Relaxed structures: P6/mmm BaAg5(10-10) on P63mc AlN(10-10)

4 cells of BaAg5(10-10) on 7 of AlN(10-10), with [1-210] along [1-21-3]; the film is strained by +1.8% and +0.3% in the plane and −1.0% along its normal. The learned potential PET-MAD placed the film on the substrate, for up to three pairs of terminations. DFT then relaxed up to 6 Å on each side of the interface, with the rest of the substrate held and the rest of the film rigid, and the same atoms of each slab alone.

The interface (60 Ag, 98 Al, 12 Ba and 98 N atoms), relaxed in r2SCAN+rVV10:
268
Lattice="3.1016 4.9718 0 -15.5079 9.9436 0 0 0 46.08" pbc="T T F"
N -3.103 3.088 6.804
N -0.002 3.088 6.804
N -12.408 8.06 6.804
N -9.306 8.06 6.804
N -6.205 8.06 6.804
N -3.103 8.06 6.804
N -12.408 13.031 6.804
Al -6.206 4.838 7
Al -3.104 4.838 7
Al -0.003 4.838 7
Al -12.409 9.81 7
Al -9.308 9.81 7
Al -6.206 9.81 7
Al -12.409 14.782 7
Al -1.552 2.504 7.57
Al 1.55 2.504 7.57
N -7.756 5.576 7.633
N -4.655 5.576 7.633
N -1.553 5.576 7.633
N 1.548 5.576 7.633
Al -10.856 7.476 7.57
Al -7.755 7.476 7.57
Al -4.653 7.476 7.57
Al -1.552 7.476 7.57
N -13.96 10.548 7.633
N -10.858 10.548 7.633
N -7.756 10.548 7.633
Al -10.856 12.448 7.57
N -4.654 3.065 9.444
N -1.552 3.065 9.444
N 1.55 3.065 9.444
N -10.857 8.037 9.444
N -7.755 8.037 9.444
N -4.653 8.036 9.444
N -10.857 13.008 9.444
Al -4.654 4.949 9.479
Al -1.552 4.949 9.479
Al 1.55 4.949 9.479
Al -13.958 9.921 9.479
Al -10.857 9.921 9.479
Al -7.755 9.921 9.479
Al -4.654 9.921 9.479
N -0.002 0.586 10.33
Al -3.103 2.49 10.326
Al -0.001 2.49 10.326
N -6.205 5.558 10.33
N -3.103 5.558 10.33
N -0.002 5.558 10.33
Al -9.306 7.461 10.326
Al -6.204 7.461 10.326
Al -3.103 7.461 10.326
N -12.408 10.53 10.33
N -9.306 10.53 10.33
N -6.205 10.53 10.33
Al -12.407 12.433 10.326
Al -9.306 12.433 10.326
N -3.102 3.066 12.124
N 0 3.066 12.124
Al -6.203 4.963 12.124
Al -3.102 4.963 12.124
Al 0 4.963 12.124
N -12.406 8.038 12.124
N -9.305 8.038 12.124
N -6.203 8.038 12.124
N -3.102 8.038 12.124
Al -12.406 9.935 12.124
Al -9.305 9.935 12.124
Al -6.203 9.935 12.124
N -12.406 13.01 12.124
Al -12.406 14.907 12.124
Al -1.551 2.478 13.02
N -7.754 5.552 13.02
N -4.652 5.552 13.02
N -1.551 5.552 13.02
N 1.551 5.552 13.02
Al -10.855 7.449 13.02
Al -7.754 7.449 13.02
Al -4.652 7.449 13.02
Al -1.551 7.449 13.02
N -13.957 10.524 13.02
N -10.855 10.524 13.02
N -7.754 10.524 13.02
Al -13.957 12.421 13.02
Al -10.855 12.421 13.02
N -4.652 3.066 14.81
N -1.551 3.066 14.81
N 1.551 3.066 14.81
Al -4.652 4.963 14.81
Al -1.551 4.963 14.81
Al 1.551 4.963 14.81
N -10.855 8.038 14.81
N -7.754 8.038 14.81
N -4.652 8.038 14.81
Al -13.957 9.935 14.81
Al -10.855 9.935 14.81
Al -7.754 9.935 14.81
Al -4.652 9.935 14.81
N -10.855 13.01 14.81
N 0 0.58 15.706
Al -3.102 2.478 15.706
Al 0 2.478 15.706
N -6.203 5.552 15.706
N -3.102 5.552 15.706
N 0 5.552 15.706
Al -9.305 7.449 15.706
Al -6.203 7.449 15.706
Al -3.102 7.449 15.706
N -12.406 10.524 15.706
N -9.305 10.524 15.706
N -6.203 10.524 15.706
Al -12.406 12.421 15.706
Al -9.305 12.421 15.706
N -3.102 3.066 17.496
N 0 3.066 17.496
Al -6.203 4.963 17.496
Al -3.102 4.963 17.496
Al 0 4.963 17.496
N -12.406 8.038 17.496
N -9.305 8.038 17.496
N -6.203 8.038 17.496
N -3.102 8.038 17.496
Al -12.406 9.935 17.496
Al -9.305 9.935 17.496
Al -6.203 9.935 17.496
N -12.406 13.01 17.496
Al -12.406 14.907 17.496
Al -1.551 2.478 18.392
N -7.754 5.552 18.392
N -4.652 5.552 18.392
N -1.551 5.552 18.392
N 1.551 5.552 18.392
Al -10.855 7.449 18.392
Al -7.754 7.449 18.392
Al -4.652 7.449 18.392
Al -1.551 7.449 18.392
N -13.957 10.524 18.392
N -10.855 10.524 18.392
N -7.754 10.524 18.392
Al -13.957 12.421 18.392
Al -10.855 12.421 18.392
N -4.631 3.074 20.19
N -1.546 3.073 20.175
N 1.553 3.064 20.19
Al -4.642 4.973 20.196
Al -1.54 4.969 20.194
Al 1.543 4.961 20.18
N -10.846 8.043 20.174
N -7.77 8.041 20.182
N -4.657 8.034 20.195
Al -13.953 9.943 20.197
Al -10.867 9.944 20.192
Al -7.76 9.941 20.181
Al -4.659 9.941 20.193
N -10.874 13.014 20.193
Al -3.075 7.436 21.032
Al -9.3 12.419 21.028
N -0.013 0.57 21.064
Al -3.074 2.479 21.094
Al -0.004 2.47 21.061
N -6.202 5.558 21.073
N -3.091 5.552 21.09
N 0.009 5.562 21.078
Al -9.31 7.442 21.092
Al -6.24 7.449 21.056
N -12.407 10.538 21.095
N -9.307 10.526 21.057
N -6.214 10.518 21.076
Al -12.422 12.417 21.108
N -0.002 3.087 22.828
N -3.114 8.049 22.848
N -12.387 8.082 22.783
N -3.034 3.09 22.909
Al -6.238 4.969 22.892
Al -3.033 4.978 22.946
Al 0.015 4.991 22.902
Al 3.065 4.973 22.863
N -6.239 8.038 22.9
N -9.289 8.058 22.901
Al -12.409 9.977 22.945
Al -9.29 9.955 22.867
Al -6.239 9.965 22.909
N -12.444 13.001 23.001
Al -4.666 7.253 23.379
Al -10.783 12.373 23.624
N -7.775 5.512 23.724
N -4.651 5.51 23.723
Al -10.874 7.453 23.681
Al -1.539 7.501 23.705
N -14.005 10.475 23.735
Al -1.474 2.424 23.771
Al 1.44 2.357 23.782
N 1.549 5.549 23.806
N -1.513 5.652 23.752
Al -7.776 7.358 23.838
N -10.818 10.556 23.764
N -7.774 10.587 23.752
Ag -4.415 4.223 25.893
Ag -12.105 8.677 25.923
Ba -4.799 9.231 26.047
Ba -12.298 14.421 25.958
Ba -9.137 10.451 26.073
Ag -0.039 2.616 26.241
Ba -0.548 5.726 26.178
Ag -7.881 7.483 26.435
Ag -2.274 3.428 27.817
Ag -5.868 6.179 27.911
Ag -10.178 8.096 27.927
Ag -13.562 11.321 27.883
Ag -4.937 3.55 28.571
Ag -3.243 5.964 28.684
Ag -12.759 8.606 28.672
Ag -0.907 1.149 28.78
Ag 0.515 3.626 28.803
Ag -8.629 6.018 28.83
Ag -7.238 8.547 28.854
Ag -11.05 10.9 28.853
Ag -0.562 6.114 29.548
Ag -4.463 8.466 29.462
Ag -8.33 11.041 29.502
Ag -12.266 13.493 29.451
Ba -2.115 3.567 31.199
Ag 1.374 4.809 31.199
Ba -5.992 6.053 31.199
Ag -2.503 7.295 31.199
Ba -9.869 8.539 31.199
Ag -6.38 9.781 31.199
Ba -13.746 11.024 31.199
Ag -10.257 12.267 31.199
Ag -0.564 6.053 32.862
Ag -4.441 8.539 32.862
Ag -8.318 11.024 32.862
Ag -12.195 13.51 32.862
Ag -0.953 1.081 33.697
Ag -4.83 3.567 33.697
Ag 0.598 3.567 33.697
Ag -8.707 6.053 33.697
Ag -3.279 6.053 33.697
Ag -12.584 8.539 33.697
Ag -7.156 8.538 33.697
Ag -11.033 11.024 33.697
Ag -2.115 3.566 34.531
Ag -5.992 6.052 34.531
Ag -9.869 8.538 34.531
Ag -13.746 11.024 34.531
Ag -0.176 2.326 36.183
Ag -4.053 4.812 36.183
Ba -0.567 6.054 36.167
Ag -7.93 7.298 36.183
Ba -4.444 8.54 36.167
Ag -11.807 9.784 36.183
Ba -8.321 11.026 36.167
Ba -12.198 13.512 36.167
Ag -2.118 3.571 38.014
Ag -5.995 6.057 38.014
Ag -9.872 8.543 38.014
Ag -13.749 11.029 38.014
Ag -0.977 1.046 38.592
Ag -4.854 3.532 38.592
Ag 0.616 3.608 38.593
Ag -8.731 6.018 38.592
Ag -3.261 6.094 38.593
Ag -12.608 8.504 38.592
Ag -7.138 8.58 38.593
Ag -11.015 11.066 38.593
Ag -0.569 6.058 39.323
Ag -4.446 8.544 39.323
Ag -8.323 11.03 39.323
Ag -12.2 13.515 39.323

The strained slab of P6/mmm BaAg5(10-10) alone (60 Ag and 12 Ba atoms), relaxed in r2SCAN+rVV10:
72
Lattice="3.1016 4.9718 0 -15.5079 9.9436 0 0 0 26.88" pbc="T T F"
Ba -0.627 6.077 6.851
Ba -4.504 8.563 6.851
Ba -8.381 11.049 6.851
Ba -12.258 13.535 6.851
Ag -0.24 2.349 7.009
Ag -4.117 4.835 7.009
Ag -7.994 7.321 7.009
Ag -11.871 9.807 7.009
Ag -2.178 3.595 8.643
Ag -6.054 6.081 8.643
Ag -9.931 8.566 8.643
Ag -13.808 11.052 8.643
Ag -1.025 1.087 9.418
Ag -4.902 3.573 9.418
Ag 0.546 3.609 9.412
Ag -8.779 6.059 9.418
Ag -3.331 6.095 9.412
Ag -12.656 8.545 9.418
Ag -7.208 8.581 9.412
Ag -11.085 11.067 9.412
Ag -0.626 6.078 10.219
Ag -4.503 8.564 10.219
Ag -8.38 11.05 10.219
Ag -12.257 13.536 10.219
Ba -2.176 3.59 11.905
Ag 1.313 4.832 11.905
Ba -6.053 6.076 11.905
Ag -2.564 7.318 11.905
Ba -9.93 8.562 11.905
Ag -6.441 9.804 11.905
Ba -13.807 11.047 11.905
Ag -10.318 12.29 11.905
Ag -0.625 6.076 13.568
Ag -4.502 8.562 13.568
Ag -8.379 11.047 13.568
Ag -12.256 13.533 13.568
Ag -1.014 1.104 14.403
Ag -4.891 3.59 14.403
Ag 0.538 3.59 14.403
Ag -8.768 6.076 14.403
Ag -3.339 6.076 14.403
Ag -12.645 8.562 14.403
Ag -7.216 8.562 14.403
Ag -11.093 11.047 14.403
Ag -2.175 3.589 15.238
Ag -6.053 6.075 15.238
Ag -9.93 8.561 15.238
Ag -13.806 11.047 15.238
Ag -0.237 2.349 16.889
Ag -4.114 4.835 16.889
Ba -0.628 6.077 16.873
Ag -7.991 7.321 16.889
Ba -4.505 8.563 16.873
Ag -11.868 9.806 16.889
Ba -8.382 11.049 16.873
Ba -12.259 13.535 16.873
Ag -2.179 3.594 18.72
Ag -6.056 6.08 18.72
Ag -9.933 8.566 18.72
Ag -13.81 11.052 18.72
Ag -1.038 1.069 19.298
Ag -4.915 3.555 19.298
Ag 0.555 3.631 19.299
Ag -8.792 6.041 19.298
Ag -3.322 6.117 19.299
Ag -12.669 8.527 19.298
Ag -7.198 8.603 19.299
Ag -11.075 11.089 19.299
Ag -0.63 6.081 20.029
Ag -4.507 8.567 20.029
Ag -8.384 11.053 20.029
Ag -12.261 13.539 20.029

The interface (60 Ag, 98 Al, 12 Ba and 98 N atoms), relaxed in r2SCAN+rVV10:
268
Lattice="3.1016 4.9718 0 -15.5079 9.9436 0 0 0 46.08" pbc="T T F"
N -3.103 3.088 7.088
N -0.002 3.088 7.088
N -12.408 8.06 7.088
N -9.306 8.06 7.088
N -6.205 8.06 7.088
N -3.103 8.06 7.088
N -12.408 13.031 7.088
Al -6.206 4.838 7.284
Al -3.104 4.838 7.284
Al -0.003 4.838 7.284
Al -12.409 9.81 7.284
Al -9.308 9.81 7.284
Al -6.206 9.81 7.284
Al -12.409 14.782 7.284
Al -1.552 2.504 7.854
Al 1.55 2.504 7.854
N -7.756 5.576 7.917
N -4.655 5.576 7.917
N -1.553 5.576 7.917
N 1.548 5.576 7.917
Al -10.856 7.476 7.854
Al -7.755 7.476 7.854
Al -4.653 7.476 7.854
Al -1.552 7.476 7.854
N -13.96 10.548 7.917
N -10.858 10.548 7.917
N -7.756 10.548 7.917
Al -10.856 12.448 7.854
N -4.654 3.065 9.727
N -1.552 3.065 9.727
N 1.55 3.065 9.727
N -10.857 8.037 9.727
N -7.755 8.037 9.727
N -4.653 8.036 9.727
N -10.857 13.008 9.727
Al -4.654 4.949 9.764
Al -1.552 4.949 9.764
Al 1.55 4.949 9.764
Al -13.958 9.921 9.764
Al -10.857 9.921 9.764
Al -7.755 9.921 9.764
Al -4.654 9.921 9.764
N -0.002 0.586 10.614
Al -3.103 2.49 10.61
Al -0.001 2.49 10.61
N -6.205 5.558 10.614
N -3.103 5.558 10.614
N -0.002 5.558 10.614
Al -9.306 7.461 10.61
Al -6.204 7.461 10.61
Al -3.103 7.461 10.61
N -12.408 10.53 10.614
N -9.306 10.53 10.614
N -6.205 10.53 10.614
Al -12.407 12.433 10.61
Al -9.306 12.433 10.61
N -3.102 3.066 12.408
N 0 3.066 12.408
Al -6.203 4.963 12.408
Al -3.102 4.963 12.408
Al 0 4.963 12.408
N -12.406 8.038 12.408
N -9.305 8.038 12.408
N -6.203 8.038 12.408
N -3.102 8.038 12.408
Al -12.406 9.935 12.408
Al -9.305 9.935 12.408
Al -6.203 9.935 12.408
N -12.406 13.01 12.408
Al -12.406 14.907 12.408
Al -1.551 2.478 13.304
N -7.754 5.552 13.304
N -4.652 5.552 13.304
N -1.551 5.552 13.304
N 1.551 5.552 13.304
Al -10.855 7.449 13.304
Al -7.754 7.449 13.304
Al -4.652 7.449 13.304
Al -1.551 7.449 13.304
N -13.957 10.524 13.304
N -10.855 10.524 13.304
N -7.754 10.524 13.304
Al -13.957 12.421 13.304
Al -10.855 12.421 13.304
N -4.652 3.066 15.094
N -1.551 3.066 15.094
N 1.551 3.066 15.094
Al -4.652 4.963 15.094
Al -1.551 4.963 15.094
Al 1.551 4.963 15.094
N -10.855 8.038 15.094
N -7.754 8.038 15.094
N -4.652 8.038 15.094
Al -13.957 9.935 15.094
Al -10.855 9.935 15.094
Al -7.754 9.935 15.094
Al -4.652 9.935 15.094
N -10.855 13.01 15.094
N 0 0.58 15.99
Al -3.102 2.478 15.99
Al 0 2.478 15.99
N -6.203 5.552 15.99
N -3.102 5.552 15.99
N 0 5.552 15.99
Al -9.305 7.449 15.99
Al -6.203 7.449 15.99
Al -3.102 7.449 15.99
N -12.406 10.524 15.99
N -9.305 10.524 15.99
N -6.203 10.524 15.99
Al -12.406 12.421 15.99
Al -9.305 12.421 15.99
N -3.102 3.066 17.78
N 0 3.066 17.78
Al -6.203 4.963 17.78
Al -3.102 4.963 17.78
Al 0 4.963 17.78
N -12.406 8.038 17.78
N -9.305 8.038 17.78
N -6.203 8.038 17.78
N -3.102 8.038 17.78
Al -12.406 9.935 17.78
Al -9.305 9.935 17.78
Al -6.203 9.935 17.78
N -12.406 13.01 17.78
Al -12.406 14.907 17.78
Al -1.551 2.478 18.676
N -7.754 5.552 18.676
N -4.652 5.552 18.676
N -1.551 5.552 18.676
N 1.551 5.552 18.676
Al -10.855 7.449 18.676
Al -7.754 7.449 18.676
Al -4.652 7.449 18.676
Al -1.551 7.449 18.676
N -13.957 10.524 18.676
N -10.855 10.524 18.676
N -7.754 10.524 18.676
Al -13.957 12.421 18.676
Al -10.855 12.421 18.676
N -4.66 3.071 20.467
N -1.545 3.066 20.473
N 1.558 3.07 20.474
Al -7.753 4.971 20.468
Al -4.652 4.971 20.475
Al -1.557 4.97 20.476
Al 1.554 4.973 20.479
N -10.856 8.041 20.467
N -7.748 8.04 20.473
N -4.655 8.043 20.471
Al -13.95 9.94 20.473
Al -10.852 9.94 20.475
Al -7.756 9.94 20.471
N -10.858 13.014 20.467
Al -3.107 2.473 21.336
N -0.008 5.555 21.348
Al -9.302 7.444 21.344
N -6.203 10.524 21.342
Al -9.309 12.41 21.338
N 0.014 0.577 21.363
Al 0.012 2.47 21.351
N -6.203 5.559 21.351
N -3.107 5.554 21.368
Al -6.198 7.449 21.366
Al -3.11 7.441 21.35
N -12.401 10.529 21.364
N -9.305 10.526 21.357
Al -12.401 12.418 21.36
N -3.111 3.107 23.134
N -12.434 8.053 23.136
N -9.296 8.085 23.139
N 0.028 3.104 23.168
Al -6.22 4.995 23.17
Al -3.117 4.999 23.214
Al -0.009 4.997 23.183
N -6.188 8.071 23.198
N -3.12 8.055 23.16
Al -15.489 9.946 23.196
Al -12.393 9.951 23.186
Al -9.291 9.968 23.197
Al -6.197 9.965 23.167
N -12.393 13.015 23.192
Al -1.549 2.469 23.882
N 1.558 5.621 23.892
Al -1.544 7.394 23.932
Al -10.867 7.451 23.927
N -7.761 5.621 23.956
N -4.682 5.564 24.028
N -1.555 5.579 24.007
Al -7.762 7.427 23.95
Al -4.646 7.39 24.031
N -10.844 10.494 24.038
N -13.943 10.552 24.02
N -7.736 10.598 23.96
Al -10.849 12.311 23.996
Al -13.948 12.37 23.98
Ag -5.512 4.062 25.847
Ag -9.544 6.216 25.93
Ag -13.397 9.064 25.873
Ag -1.816 1.164 26.088
Ag -10.607 8.946 26.286
Ag -1.479 6.316 26.434
Ag -9.15 11.545 26.536
Ag 0.887 1.428 26.643
Ag -2.864 3.705 26.574
Ag -6.897 6.37 26.624
Ag -5.128 8.778 26.56
Ag -12.956 13.735 26.623
Ag -7.946 8.9 27.057
Ag -4.129 6.285 27.171
Ag -11.826 11.307 27.234
Ag -0.2 3.887 27.251
Ba -5.635 3.79 29.017
Ag -2.162 5.127 28.986
Ba -9.53 6.446 29.044
Ag -6.043 7.604 29.006
Ba -13.382 8.807 29.044
Ag -9.859 10.096 28.951
Ag -13.783 12.547 29.049
Ba -1.786 1.436 29.14
Ag -0.211 3.871 30.694
Ag -4.088 6.357 30.694
Ag -7.965 8.842 30.694
Ag -11.841 11.328 30.694
Ag -2.925 3.871 31.529
Ag -6.802 6.356 31.529
Ag -1.375 6.357 31.528
Ag -10.679 8.842 31.529
Ag -5.252 8.843 31.528
Ag -14.556 11.328 31.529
Ag -9.129 11.329 31.528
Ag -13.006 13.814 31.528
Ag -1.762 1.384 32.363
Ag -5.638 3.87 32.363
Ag -9.515 6.356 32.363
Ag -13.392 8.842 32.363
Ag -3.7 2.627 34.026
Ba -0.211 3.871 34.026
Ag -7.577 5.113 34.026
Ba -4.088 6.356 34.026
Ag -11.454 7.599 34.026
Ba -7.965 8.842 34.026
Ag -15.331 10.085 34.026
Ba -11.842 11.328 34.026
Ag -1.765 1.385 35.705
Ag -5.642 3.871 35.705
Ag -9.519 6.357 35.705
Ag -13.396 8.843 35.705
Ag -2.937 3.854 36.514
Ag -6.814 6.34 36.514
Ag -1.367 6.374 36.516
Ag -10.691 8.825 36.514
Ag -5.244 8.86 36.516
Ag -14.568 11.311 36.514
Ag -9.121 11.346 36.516
Ag -12.998 13.832 36.516
Ag -0.213 3.879 37.292
Ag -4.09 6.364 37.292
Ag -7.966 8.85 37.292
Ag -11.844 11.336 37.292
Ag -2.151 5.116 38.915
Ag -6.028 7.602 38.915
Ag -9.905 10.088 38.915
Ag -13.782 12.574 38.915
Ba -1.76 1.387 39.069
Ba -5.637 3.873 39.069
Ba -9.514 6.359 39.069
Ba -13.391 8.845 39.069

The strained slab of P6/mmm BaAg5(10-10) alone (60 Ag and 12 Ba atoms), relaxed in r2SCAN+rVV10:
72
Lattice="3.1016 4.9718 0 -15.5079 9.9436 0 0 0 26.88" pbc="T T F"
Ag -1.746 1.409 6.87
Ag -5.623 3.894 6.869
Ag -9.501 6.38 6.87
Ag -13.376 8.868 6.87
Ag -2.93 3.856 7.592
Ag -6.807 6.342 7.59
Ag -1.337 6.419 7.592
Ag -10.684 8.828 7.592
Ag -5.214 8.904 7.59
Ag -14.562 11.315 7.591
Ag -9.092 11.391 7.591
Ag -12.967 13.876 7.591
Ag -0.195 3.895 8.148
Ag -4.072 6.38 8.147
Ag -7.949 8.867 8.148
Ag -11.827 11.351 8.149
Ba -1.745 1.408 10
Ba -5.624 3.894 9.999
Ag -2.132 5.136 9.985
Ba -9.498 6.378 10
Ag -6.009 7.622 9.983
Ba -13.377 8.864 10
Ag -9.886 10.108 9.984
Ag -13.763 12.595 9.984
Ag -0.194 3.893 11.652
Ag -4.071 6.379 11.652
Ag -7.948 8.865 11.652
Ag -11.825 11.351 11.652
Ag -2.909 3.893 12.487
Ag -6.785 6.379 12.487
Ag -1.358 6.379 12.486
Ag -10.662 8.865 12.487
Ag -5.235 8.865 12.486
Ag -14.539 11.35 12.487
Ag -9.112 11.351 12.486
Ag -12.989 13.836 12.486
Ag -1.745 1.407 13.321
Ag -5.622 3.892 13.321
Ag -9.499 6.378 13.321
Ag -13.376 8.864 13.321
Ag -3.684 2.649 14.984
Ba -0.194 3.893 14.984
Ag -7.561 5.135 14.984
Ba -4.071 6.379 14.984
Ag -11.437 7.621 14.984
Ba -7.948 8.864 14.984
Ag -15.314 10.107 14.984
Ba -11.825 11.35 14.984
Ag -1.748 1.407 16.663
Ag -5.625 3.893 16.663
Ag -9.502 6.379 16.663
Ag -13.379 8.865 16.663
Ag -2.92 3.876 17.472
Ag -6.797 6.362 17.472
Ag -1.35 6.396 17.474
Ag -10.674 8.848 17.472
Ag -5.227 8.882 17.474
Ag -14.551 11.334 17.472
Ag -9.104 11.368 17.474
Ag -12.981 13.854 17.474
Ag -0.196 3.901 18.25
Ag -4.073 6.387 18.25
Ag -7.95 8.873 18.25
Ag -11.827 11.358 18.25
Ag -2.135 5.138 19.873
Ag -6.012 7.624 19.873
Ag -9.889 10.11 19.873
Ag -13.766 12.596 19.873
Ba -1.743 1.409 20.027
Ba -5.62 3.895 20.027
Ba -9.497 6.381 20.027
Ba -13.374 8.867 20.027
